Relaxed structures: P21/c La2Si2O7(001) on Pnma CsPbBr3(010)

3 cells of La2Si2O7(001) on 2 of CsPbBr3(010), with [010] along [100]; the film is strained by −2.4% and −3.6% in the plane and +2.6% along its normal. The learned potential PET-MAD placed the film on the substrate, for up to three pairs of terminations. DFT then relaxed up to 6 Å on each side of the interface, with the rest of the substrate held and the rest of the film rigid, and the same atoms of each slab alone.

The interface (48 Br, 16 Cs, 36 La, 126 O, 16 Pb and 36 Si atoms), relaxed in r2SCAN+rVV10:
278
Lattice="0 8.429 0 -15.877 0 0 0 0 57.6" pbc="T T F"
Br -15.543 0.029 7.209
Br -7.605 0.029 7.209
Br -12.255 4.257 7.214
Br -4.316 4.257 7.214
Cs -7.968 3.66 7.497
Cs -0.029 3.66 7.497
Cs -11.866 7.874 7.497
Cs -3.928 7.874 7.497
Br -10.392 1.664 9.816
Br -2.453 1.664 9.816
Br -9.453 5.88 9.818
Br -1.514 5.88 9.818
Pb -11.917 4.213 10.137
Pb -3.979 4.213 10.137
Pb -15.866 8.424 10.133
Pb -7.927 8.424 10.133
Br -14.374 2.573 10.606
Br -6.435 2.573 10.606
Br -13.409 6.785 10.606
Br -5.47 6.785 10.606
Cs -12.086 0.582 13.168
Cs -4.148 0.582 13.168
Br -11.395 4.184 13.168
Br -3.457 4.184 13.168
Cs -15.698 4.796 13.168
Cs -7.76 4.796 13.168
Br -8.451 8.398 13.168
Br -0.513 8.398 13.168
Br -14.37 2.561 15.699
Br -6.432 2.561 15.699
Br -13.414 6.776 15.699
Br -5.476 6.776 15.699
Pb -7.939 0 16.107
Pb 0 0 16.107
Pb -11.908 4.215 16.107
Pb -3.969 4.215 16.107
Br -10.401 1.653 16.515
Br -2.463 1.653 16.515
Br -9.445 5.868 16.515
Br -1.507 5.868 16.515
Br -15.364 0.031 19.047
Br -7.426 0.031 19.047
Cs -8.117 3.633 19.047
Cs -0.179 3.633 19.047
Br -12.42 4.245 19.047
Br -4.482 4.245 19.047
Cs -11.729 7.847 19.047
Cs -3.791 7.847 19.047
Br -10.401 1.653 21.577
Br -2.463 1.653 21.577
Br -9.445 5.868 21.577
Br -1.507 5.868 21.577
Pb -7.939 0 21.986
Pb 0 0 21.986
Pb -11.908 4.215 21.986
Pb -3.969 4.215 21.986
Br -14.37 2.561 22.394
Br -6.432 2.561 22.394
Br -13.414 6.776 22.394
Br -5.476 6.776 22.394
Cs -7.734 5.173 24.614
Br -11.244 3.807 24.78
Cs -3.738 0.496 24.919
Br -3.843 4.121 24.892
Cs -0.027 4.633 24.85
Br -0.233 8.339 25.018
Cs -12.51 0.402 25.393
Br -9.768 7.221 27.037
Br -5.942 7.353 27.095
Br -7.736 3.617 27.541
Br -13.637 5.511 27.624
Pb -10.749 4.703 27.742
Br -1.859 5.39 27.759
Pb -4.936 4.905 28.058
Pb -15.745 7.579 28.561
Br -13.756 1.365 28.762
Br -1.57 1.411 29.537
Br -10.146 1.955 29.546
Br -5.189 2.081 29.551
O -11.282 5.038 30
Pb -7.829 7.588 30.011
O -6.236 5.305 30.052
O -15.767 4.721 30.36
O -3.713 5.65 30.355
La -13.159 3.771 30.633
O -8.824 5.598 30.618
La -7.737 3.57 30.658
La -2.122 4.077 30.705
O -15.737 7.374 30.88
O -10.542 7.525 30.89
Si -10.387 5.947 30.997
Si -5.13 6.05 31.007
O -5.563 7.596 31.032
Si -15.214 5.906 31.336
O -13.635 5.744 31.453
O -8.12 0.002 32.247
O -2.728 0.014 32.373
O -13.322 0.193 32.391
La -15.761 0.824 32.361
La -10.624 0.775 32.363
La -4.969 0.907 32.374
O -3.79 3.234 32.522
O -14.507 3.101 32.59
O -11.762 3.062 32.625
O -9.173 3.135 32.55
O -10.605 5.457 32.556
O -5.23 5.521 32.561
O -6.389 3.124 32.659
O -1.147 3.093 32.726
O -0.049 5.526 32.795
Si -10.476 3.946 33.136
Si -5.09 4.012 33.145
Si -15.739 3.96 33.253
Si -7.895 8.267 33.842
Si -2.566 8.231 33.947
Si -13.213 8.285 33.955
O -6.536 0.609 34.313
O -1.207 0.56 34.422
O -7.924 6.748 34.43
O -11.857 0.58 34.51
O -9.14 0.672 34.516
O -13.252 6.742 34.453
O -2.633 6.693 34.457
O -14.468 0.679 34.608
O -3.8 0.657 34.628
La -13.153 2.826 34.739
La -7.891 2.827 34.703
O -10.34 3.866 34.738
O -4.949 3.922 34.744
La -2.575 2.831 34.754
O -15.583 3.832 34.836
O -12.815 4.649 36.012
O -2.233 4.634 36.046
O -7.522 4.654 35.975
Si -13.128 6.217 35.992
Si -7.834 6.224 35.978
Si -2.539 6.2 36.008
La -15.773 0.307 36.646
La -10.48 0.307 36.646
La -5.188 0.307 36.646
O -14.468 6.487 36.849
O -9.176 6.487 36.849
O -3.884 6.487 36.849
O -11.896 6.834 36.831
O -6.603 6.834 36.831
O -1.311 6.834 36.831
O -11.906 2.273 36.978
O -6.614 2.273 36.978
O -1.322 2.273 36.978
O -14.481 2.622 36.994
O -9.189 2.622 36.994
O -3.897 2.622 36.994
La -10.605 4.523 37.18
La -5.312 4.523 37.18
La -0.02 4.523 37.18
O -13.571 0.428 37.816
O -8.279 0.428 37.816
O -2.987 0.428 37.816
Si -13.253 1.994 37.828
Si -7.96 1.994 37.828
Si -2.668 1.994 37.828
O -10.803 8.13 39.045
O -5.511 8.13 39.045
O -0.218 8.13 39.045
La -13.194 7.054 39.105
La -7.902 7.054 39.105
La -2.61 7.054 39.105
O -11.915 4.888 39.269
O -6.623 4.888 39.269
O -1.331 4.888 39.269
O -13.149 2.502 39.37
O -7.857 2.502 39.37
O -2.564 2.502 39.37
O -14.463 4.841 39.435
O -9.17 4.841 39.435
O -3.878 4.841 39.435
Si -13.145 4.024 39.926
Si -7.853 4.024 39.926
Si -2.56 4.024 39.926
Si -10.628 8.236 40.639
Si -5.336 8.236 40.639
Si -0.043 8.236 40.639
O -14.601 7.422 41.131
O -9.308 7.422 41.131
O -4.016 7.422 41.131
O -10.631 1.33 41.191
O -5.339 1.33 41.191
O -0.046 1.33 41.191
O -11.856 7.37 41.298
O -6.563 7.37 41.298
O -1.271 7.37 41.298
O -12.97 4.124 41.521
O -7.678 4.124 41.521
O -2.385 4.124 41.521
La -15.87 5.207 41.461
La -10.577 5.207 41.461
La -5.285 5.207 41.461
Si -15.817 1.836 42.734
Si -10.525 1.836 42.734
Si -5.232 1.836 42.734
O -15.503 3.402 42.749
O -10.21 3.402 42.749
O -4.918 3.402 42.749
La -13.171 7.735 43.385
La -7.879 7.735 43.385
La -2.587 7.735 43.385
O -14.586 1.21 43.567
O -9.294 1.21 43.567
O -4.002 1.21 43.567
O -11.866 1.555 43.592
O -6.574 1.555 43.592
O -1.282 1.555 43.592
O -11.88 5.425 43.733
O -6.588 5.425 43.733
O -1.296 5.425 43.733
O -14.599 5.771 43.714
O -9.307 5.771 43.714
O -4.014 5.771 43.714
La -13.294 3.521 43.917
La -8.002 3.521 43.917
La -2.709 3.521 43.917
Si -10.651 6.052 44.568
Si -5.359 6.052 44.568
Si -0.066 6.052 44.568
O -10.968 7.617 44.556
O -5.676 7.617 44.556
O -0.384 7.617 44.556
O -13.503 8.412 45.834
O -8.211 8.412 45.834
O -2.918 8.412 45.834
La -10.594 0.991 45.863
La -5.302 0.991 45.863
La -0.01 0.991 45.863
O -14.636 3.172 45.929
O -9.344 3.172 45.929
O -4.052 3.172 45.929
O -11.951 3.243 46.064
O -6.659 3.243 46.064
O -1.367 3.243 46.064
O -15.846 5.523 46.106
O -10.554 5.523 46.106
O -5.262 5.523 46.106
Si -10.604 3.979 46.611
Si -5.311 3.979 46.611
Si -0.019 3.979 46.611
Si -13.332 8.278 47.43
Si -8.04 8.278 47.43
Si -2.748 8.278 47.43
O -12.011 0.705 47.917
O -6.718 0.705 47.917
O -1.426 0.705 47.917
O -13.237 6.736 47.916
O -7.945 6.736 47.916
O -2.652 6.736 47.916
O -14.557 0.721 48.099
O -9.265 0.721 48.099
O -3.972 0.721 48.099
La -13.316 3.098 48.11
La -8.024 3.098 48.11
La -2.731 3.098 48.11
O -15.764 3.658 48.167
O -10.472 3.658 48.167
O -5.179 3.658 48.167
Si -13.523 6.259 49.505
Si -8.231 6.259 49.505
Si -2.939 6.259 49.505
O -13.138 4.711 49.594
O -7.846 4.711 49.594
O -2.554 4.711 49.594
O -15.105 6.529 49.751
O -9.813 6.529 49.751
O -4.52 6.529 49.751
La -10.798 8.373 49.864
La -5.505 8.373 49.864
La -0.213 8.373 49.864
O -12.697 7.356 50.387
O -7.405 7.356 50.387
O -2.113 7.356 50.387

The strained slab of P21/c La2Si2O7(001) alone (36 La, 126 O and 36 Si atoms), relaxed in r2SCAN+rVV10:
198
Lattice="0 8.429 0 -15.877 0 0 0 0 33.6" pbc="T T F"
O -11.213 4.975 6.647
O -15.82 4.864 6.666
O -5.858 5.018 6.69
O -3.41 5.835 7.145
La -7.679 3.917 7.229
O -8.769 5.717 7.229
La -13.076 3.972 7.288
La -2.083 4.249 7.503
Si -10.33 6.011 7.547
Si -4.971 6.077 7.54
O -10.685 7.576 7.495
O -5.362 7.633 7.498
O 0 7.512 7.57
Si -15.357 6.017 7.738
O -13.782 5.849 8.003
O -8.046 0.169 8.948
O -2.731 0.125 8.964
O -13.322 0.217 8.979
La -10.459 0.731 9
La -5.125 0.782 8.996
O -9.174 3.145 9.024
O -3.819 3.211 9.013
La -15.734 0.743 9.062
O -14.494 3.127 9.105
O -0.267 5.392 9.126
O -10.569 5.506 9.137
O -5.147 5.58 9.142
O -11.736 3.082 9.156
O -6.4 3.173 9.184
O -1.126 2.988 9.38
Si -10.445 3.976 9.66
Si -5.084 4.041 9.665
Si -15.73 3.944 9.794
Si -2.586 8.245 10.522
Si -13.164 8.291 10.528
Si -7.871 8.297 10.506
O -6.511 0.611 11.027
O -13.234 6.747 11.028
O -2.639 6.7 11.02
O -7.913 6.755 11.023
O -1.229 0.533 11.075
O -11.799 0.575 11.066
O -3.838 0.635 11.207
O -14.414 0.681 11.223
O -9.116 0.679 11.211
La -13.111 2.844 11.295
La -7.879 2.847 11.26
La -2.639 2.805 11.33
O -10.305 3.842 11.265
O -4.94 3.898 11.271
O -15.464 3.976 11.363
O -2.213 4.636 12.579
O -12.785 4.652 12.581
O -7.509 4.651 12.554
Si -13.117 6.218 12.57
Si -7.823 6.223 12.565
Si -2.529 6.205 12.574
La -15.763 0.307 13.226
La -10.471 0.307 13.226
La -5.178 0.307 13.226
O -14.459 6.488 13.429
O -9.166 6.488 13.429
O -3.874 6.488 13.429
O -11.886 6.835 13.411
O -6.594 6.835 13.411
O -1.301 6.835 13.411
O -11.897 2.274 13.558
O -6.604 2.274 13.558
O -1.312 2.274 13.558
O -14.472 2.622 13.573
O -9.179 2.622 13.573
O -3.887 2.622 13.573
La -10.595 4.524 13.76
La -5.303 4.524 13.76
La -0.01 4.524 13.76
O -13.562 0.429 14.396
O -8.27 0.429 14.396
O -2.977 0.429 14.396
Si -13.243 1.994 14.409
Si -7.951 1.994 14.409
Si -2.658 1.994 14.409
O -10.794 8.13 15.625
O -5.501 8.13 15.625
O -0.209 8.13 15.625
La -13.185 7.055 15.685
La -7.892 7.055 15.685
La -2.6 7.055 15.685
O -11.906 4.888 15.849
O -6.613 4.888 15.849
O -1.321 4.888 15.849
O -13.139 2.502 15.95
O -7.847 2.502 15.95
O -2.555 2.502 15.95
O -14.453 4.842 16.015
O -9.161 4.842 16.015
O -3.868 4.842 16.015
Si -13.135 4.024 16.506
Si -7.843 4.024 16.506
Si -2.551 4.024 16.506
Si -10.618 8.236 17.22
Si -5.326 8.236 17.22
Si -0.034 8.236 17.22
O -14.591 7.423 17.711
O -9.299 7.423 17.711
O -4.006 7.423 17.711
O -10.621 1.331 17.771
O -5.329 1.331 17.771
O -0.037 1.331 17.771
O -11.846 7.371 17.878
O -6.554 7.371 17.878
O -1.262 7.371 17.878
La -15.86 5.207 18.041
La -10.568 5.207 18.041
La -5.275 5.207 18.041
O -12.96 4.124 18.101
O -7.668 4.124 18.101
O -2.376 4.124 18.101
Si -15.807 1.837 19.315
Si -10.515 1.837 19.315
Si -5.223 1.837 19.315
O -15.493 3.403 19.329
O -10.201 3.403 19.329
O -4.908 3.403 19.329
La -13.162 7.736 19.965
La -7.869 7.736 19.965
La -2.577 7.736 19.965
O -14.577 1.211 20.147
O -9.284 1.211 20.147
O -3.992 1.211 20.147
O -11.857 1.556 20.172
O -6.564 1.556 20.172
O -1.272 1.556 20.172
O -11.871 5.426 20.314
O -6.578 5.426 20.314
O -1.286 5.426 20.314
O -14.589 5.772 20.294
O -9.297 5.772 20.294
O -4.005 5.772 20.294
La -13.284 3.521 20.497
La -7.992 3.521 20.497
La -2.7 3.521 20.497
Si -10.641 6.052 21.148
Si -5.349 6.052 21.148
Si -0.057 6.052 21.148
O -10.959 7.618 21.136
O -5.666 7.618 21.136
O -0.374 7.618 21.136
La -10.585 0.991 22.443
La -5.292 0.991 22.443
La 0 0.991 22.443
O -13.493 8.413 22.414
O -8.201 8.413 22.414
O -2.909 8.413 22.414
O -14.627 3.172 22.509
O -9.334 3.172 22.509
O -4.042 3.172 22.509
O -11.942 3.243 22.644
O -6.65 3.243 22.644
O -1.357 3.243 22.644
O -15.837 5.524 22.686
O -10.544 5.524 22.686
O -5.252 5.524 22.686
Si -10.594 3.98 23.192
Si -5.302 3.98 23.192
Si -0.009 3.98 23.192
Si -13.323 8.279 24.01
Si -8.031 8.279 24.01
Si -2.738 8.279 24.01
O -12.001 0.705 24.497
O -6.709 0.705 24.497
O -1.417 0.705 24.497
O -13.227 6.736 24.496
O -7.935 6.736 24.496
O -2.643 6.736 24.496
O -14.547 0.722 24.679
O -9.255 0.722 24.679
O -3.963 0.722 24.679
La -13.306 3.099 24.69
La -8.014 3.099 24.69
La -2.722 3.099 24.69
O -15.754 3.659 24.747
O -10.462 3.659 24.747
O -5.17 3.659 24.747
Si -13.514 6.259 26.085
Si -8.221 6.259 26.085
Si -2.929 6.259 26.085
O -13.129 4.712 26.175
O -7.836 4.712 26.175
O -2.544 4.712 26.175
O -15.095 6.529 26.331
O -9.803 6.529 26.331
O -4.511 6.529 26.331
La -10.788 8.373 26.444
La -5.496 8.373 26.444
La -0.204 8.373 26.444
O -12.688 7.356 26.967
O -7.395 7.356 26.967
O -2.103 7.356 26.967

The interface (48 Br, 16 Cs, 36 La, 126 O, 16 Pb and 36 Si atoms), relaxed in r2SCAN+rVV10:
278
Lattice="0 8.429 0 -15.877 0 0 0 0 57.6" pbc="T T F"
Br -14.372 2.503 7.228
Br -6.433 2.503 7.228
Br -13.4 6.724 7.228
Br -5.462 6.724 7.228
Pb -11.95 4.142 7.451
Pb -4.011 4.142 7.451
Pb -15.833 8.354 7.451
Pb -7.895 8.354 7.451
Br -10.271 1.722 8.01
Br -2.333 1.722 8.01
Br -9.568 5.936 8.016
Br -1.63 5.936 8.016
Br -15.362 0.004 10.277
Br -7.423 0.004 10.277
Cs -8.109 3.653 10.327
Cs -0.171 3.653 10.327
Br -12.42 4.221 10.281
Br -4.482 4.221 10.281
Cs -11.724 7.87 10.326
Cs -3.786 7.87 10.326
Br -10.401 1.653 12.873
Br -2.463 1.653 12.873
Br -9.445 5.868 12.873
Br -1.507 5.868 12.873
Pb -7.939 0 13.281
Pb 0 0 13.281
Pb -11.908 4.215 13.281
Pb -3.969 4.215 13.281
Br -14.37 2.561 13.69
Br -6.432 2.561 13.69
Br -13.414 6.776 13.69
Br -5.476 6.776 13.69
Cs -12.086 0.582 16.221
Cs -4.148 0.582 16.221
Br -11.395 4.184 16.221
Br -3.457 4.184 16.221
Cs -15.698 4.796 16.221
Cs -7.76 4.796 16.221
Br -8.451 8.398 16.221
Br -0.513 8.398 16.221
Br -14.37 2.561 18.752
Br -6.432 2.561 18.752
Br -13.414 6.776 18.752
Br -5.476 6.776 18.752
Pb -7.939 0 19.16
Pb 0 0 19.16
Pb -11.908 4.215 19.16
Pb -3.969 4.215 19.16
Br -10.401 1.653 19.568
Br -2.463 1.653 19.568
Br -9.445 5.868 19.568
Br -1.507 5.868 19.568
Br -15.364 0.031 22.099
Br -7.426 0.031 22.099
Cs -8.117 3.633 22.099
Cs -0.179 3.633 22.099
Br -12.42 4.245 22.099
Br -4.482 4.245 22.099
Cs -11.729 7.847 22.099
Cs -3.791 7.847 22.099
Br -9.574 5.992 24.114
Br -2.364 1.739 24.426
Br -1.609 5.942 24.403
Br -10.242 1.783 24.454
Pb -4.127 4.174 24.945
Pb -11.849 4.253 24.901
Pb -0.084 8.357 24.924
Pb -7.845 8.257 25.125
Br -13.49 6.706 25.199
Br -5.324 6.809 25.277
Br -14.277 2.501 25.359
Br -6.516 2.668 25.497
Cs -11.841 0.573 27.426
Br -8.959 7.091 27.5
Cs -14.38 3.416 29.319
Cs -8.867 3.436 29.306
Cs -3.718 3.358 29.34
Br -11.916 6.068 29.407
Br -1.033 6.194 29.408
Br -6.152 6.141 29.511
O -10.359 0.938 30.052
O -12.922 0.957 30.165
O -2.333 0.977 30.247
O -15.614 1 30.281
O -5.046 0.985 30.327
O -7.655 1.02 30.396
La -8.93 7.714 30.578
La -14.307 7.714 30.685
La -3.681 7.724 30.659
O -11.613 3.186 30.841
Si -11.603 1.577 30.862
O -1.079 3.224 30.924
Si -1.052 1.613 30.971
O -6.332 3.235 30.97
Si -6.323 1.63 31.053
O -14.34 4.222 32.298
O -9.07 4.222 32.301
O -3.731 4.248 32.32
La -11.621 4.856 32.365
La -6.311 4.933 32.414
La -1.058 4.904 32.4
O -11.544 1.116 32.457
O -10.362 7.119 32.486
O -1.044 1.172 32.58
O -15.655 7.189 32.577
O -5.048 7.212 32.59
O -6.29 1.202 32.661
O -12.921 7.242 32.663
O -2.325 7.236 32.684
O -7.612 7.268 32.664
Si -11.567 8.056 33.099
Si -6.298 8.1 33.184
Si -1.018 8.095 33.171
Si -14.294 3.957 33.883
Si -9.004 3.958 33.886
Si -3.7 3.955 33.901
O -14.338 2.418 34.411
O -9.048 2.419 34.414
O -3.746 2.414 34.414
O -12.966 4.714 34.456
O -7.681 4.721 34.461
O -2.378 4.714 34.485
O -15.574 4.759 34.525
O -10.287 4.756 34.529
O -4.984 4.751 34.541
La -14.312 6.943 34.721
La -9.026 6.949 34.708
La -3.736 6.944 34.733
O -11.388 8.032 34.698
O -6.157 7.981 34.78
O -0.845 8.027 34.765
O -13.941 0.34 35.98
O -8.663 0.338 35.989
O -3.37 0.338 35.994
Si -14.256 1.909 35.965
Si -8.964 1.907 35.966
Si -3.672 1.907 35.969
La -11.612 4.428 36.623
La -6.32 4.428 36.623
La -1.028 4.428 36.623
O -15.6 2.18 36.826
O -10.308 2.18 36.826
O -5.015 2.18 36.826
O -13.027 2.527 36.809
O -7.735 2.527 36.809
O -2.443 2.527 36.809
O -13.038 6.395 36.956
O -7.746 6.395 36.956
O -2.453 6.395 36.956
O -15.613 6.743 36.971
O -10.321 6.743 36.971
O -5.028 6.743 36.971
La -11.736 0.216 37.157
La -6.444 0.216 37.157
La -1.152 0.216 37.157
O -14.703 4.55 37.793
O -9.411 4.55 37.793
O -4.119 4.55 37.793
Si -14.384 6.115 37.806
Si -9.092 6.115 37.806
Si -3.8 6.115 37.806
O -11.935 3.822 39.023
O -6.643 3.822 39.023
O -1.35 3.822 39.023
La -14.326 2.747 39.082
La -9.034 2.747 39.082
La -3.741 2.747 39.082
O -13.047 0.58 39.247
O -7.755 0.58 39.247
O -2.462 0.58 39.247
O -14.281 6.623 39.347
O -8.989 6.623 39.347
O -3.696 6.623 39.347
O -15.594 0.534 39.412
O -10.302 0.534 39.412
O -5.01 0.534 39.412
Si -14.277 8.145 39.904
Si -8.984 8.145 39.904
Si -3.692 8.145 39.904
Si -11.76 3.928 40.617
Si -6.468 3.928 40.617
Si -1.175 3.928 40.617
O -15.732 3.115 41.108
O -10.44 3.115 41.108
O -5.148 3.115 41.108
O -11.763 5.452 41.169
O -6.47 5.452 41.169
O -1.178 5.452 41.169
O -12.988 3.063 41.276
O -7.695 3.063 41.276
O -2.403 3.063 41.276
La -11.709 0.899 41.438
La -6.417 0.899 41.438
La -1.124 0.899 41.438
O -14.102 8.245 41.498
O -8.809 8.245 41.498
O -3.517 8.245 41.498
Si -11.656 5.958 42.712
Si -6.364 5.958 42.712
Si -1.072 5.958 42.712
O -11.342 7.524 42.727
O -6.05 7.524 42.727
O -0.757 7.524 42.727
La -14.303 3.428 43.362
La -9.011 3.428 43.362
La -3.718 3.428 43.362
O -15.718 5.332 43.544
O -10.426 5.332 43.544
O -5.133 5.332 43.544
O -12.998 5.677 43.569
O -7.706 5.677 43.569
O -2.413 5.677 43.569
O -13.012 1.118 43.711
O -7.72 1.118 43.711
O -2.427 1.118 43.711
O -15.731 1.464 43.691
O -10.438 1.464 43.691
O -5.146 1.464 43.691
La -14.426 7.642 43.895
La -9.133 7.642 43.895
La -3.841 7.642 43.895
Si -11.783 1.744 44.545
Si -6.49 1.744 44.545
Si -1.198 1.744 44.545
O -12.1 3.31 44.534
O -6.808 3.31 44.534
O -1.515 3.31 44.534
O -14.635 4.105 45.812
O -9.342 4.105 45.812
O -4.05 4.105 45.812
La -11.726 5.112 45.84
La -6.434 5.112 45.84
La -1.141 5.112 45.84
O -15.768 7.293 45.906
O -10.476 7.293 45.906
O -5.183 7.293 45.906
O -13.083 7.364 46.041
O -7.791 7.364 46.041
O -2.499 7.364 46.041
O -11.686 1.216 46.083
O -6.394 1.216 46.083
O -1.101 1.216 46.083
Si -11.736 8.101 46.589
Si -6.443 8.101 46.589
Si -1.151 8.101 46.589
Si -14.464 3.971 47.408
Si -9.172 3.971 47.408
Si -3.88 3.971 47.408
O -14.369 2.428 47.893
O -9.076 2.428 47.893
O -3.784 2.428 47.893
O -13.143 4.826 47.894
O -7.85 4.826 47.894
O -2.558 4.826 47.894
O -15.689 4.843 48.076
O -10.396 4.843 48.076
O -5.104 4.843 48.076
La -14.448 7.22 48.087
La -9.155 7.22 48.087
La -3.863 7.22 48.087
O -11.603 7.78 48.145
O -6.311 7.78 48.145
O -1.019 7.78 48.145
Si -14.655 1.952 49.482
Si -9.363 1.952 49.482
Si -4.07 1.952 49.482
O -14.27 0.404 49.572
O -8.978 0.404 49.572
O -3.685 0.404 49.572
O -10.944 2.221 49.729
O -5.652 2.221 49.729
O -0.36 2.221 49.729
La -11.93 4.065 49.841
La -6.637 4.065 49.841
La -1.345 4.065 49.841
O -13.829 3.048 50.364
O -8.537 3.048 50.364
O -3.244 3.048 50.364
